Relaxed crystal structures

Ba2(NO3)(OH)3 (P-62m), relaxed in PBE:
{"group": "P-62m", "cell": {"a": 7.037, "c": 3.837}, "sites": [["Ba", "2c", "1/3", "2/3", 0], ["N", "1a", 0, 0, 0], ["H", "3g", 0.3134, 0, 0.5], ["O", "3f", 0.8205, 0, 0], ["O", "3g", 0.4518, 0, 0.5]]}

CH4ON2 (P-421m), relaxed in PBE:
{"group": "P-42_1m", "cell": {"a": 5.804, "c": 4.706}, "sites": [["C", "2c", 0, 0.5, 0.337], ["O", "2c", 0, 0.5, 0.6066], ["N", "4e", 0.1403, 0.6403, 0.1861], ["H", "4e", 0.2496, 0.7496, 0.2885], ["H", "4e", 0.1376, 0.6376, 0.9695]]}

HB2O2 (Fdd2), relaxed in PBE:
{"group": "Fdd2", "cell": {"a": 11.967, "b": 16.102, "c": 12.138}, "sites": [["B", "16b", -0.0284, 0.0492, 0], ["B", "16b", 0.1036, 0.112, 0.1289], ["O", "16b", 0.0087, 0.1143, 0.0649], ["O", "16b", 0.1344, 0.1849, 0.1783], ["H", "16b", 0.1585, 0.0497, 0.1374]]}

H3B7O9 (P1), relaxed in PBE:
{"group": "P1", "cell": {"a": 7.401, "b": 8.481, "c": 10.614, "alpha": 114.77, "beta": 61.53, "gamma": 125.13}, "sites": [["B", "1a", 0, 0, 0], ["B", "1a", 0.139, 0.1789, 0.2205], ["B", "1a", 0.2789, 0.0539, 0.3169], ["B", "1a", 0.1716, -0.1735, 0.4669], ["B", "1a", 0.0762, -0.0563, 0.7354], ["B", "1a", -0.3597, 0.0195, 0.1817], ["B", "1a", 0.2013, 0.5175, 0.3496], ["O", "1a", 0.1061, 0.0423, 0.0948], ["O", "1a", 0.1696, 0.1435, 0.3216], ["O", "1a", 0.1991, -0.0168, 0.4382], ["O", "1a", 0.1425, -0.1722, 0.6053], ["O", "1a", 0.0985, -0.0617, 0.8542], ["O", "1a", -0.2047, 0.0061, 0.0445], ["O", "1a", -0.5303, 0.0524, 0.1971], ["O", "1a", 0.1333, 0.3501, 0.2455], ["O", "1a", 0.1634, 0.6622, 0.3574], ["H", "1a", 0.0037, 0.0442, 0.7441], ["H", "1a", -0.3472, 0.0024, 0.284], ["H", "1a", 0.2953, 0.5391, 0.4258]]}

NH3BH3 (Pmn21), relaxed in PBE:
{"group": "Pmn2_1", "cell": {"a": 5.187, "b": 4.987, "c": 5.652}, "sites": [["N", "2a", 0, 0.2201, 0.31], ["B", "2a", 0, 0.175, 0.03], ["H", "2a", 0, 0.4194, 0.3551], ["H", "4b", 0.1598, 0.1346, 0.3881], ["H", "2a", 0, -0.0687, -0.003], ["H", "4b", 0.194, 0.2768, -0.053]]}

Mg(OH)2 (P-3m1), relaxed in PBE:
{"group": "P-3m1", "cell": {"a": 3.191, "c": 4.832}, "sites": [["Mg", "1a", 0, 0, 0], ["O", "2d", "1/3", "2/3", 0.2153], ["H", "2d", "1/3", "2/3", 0.4157]]}
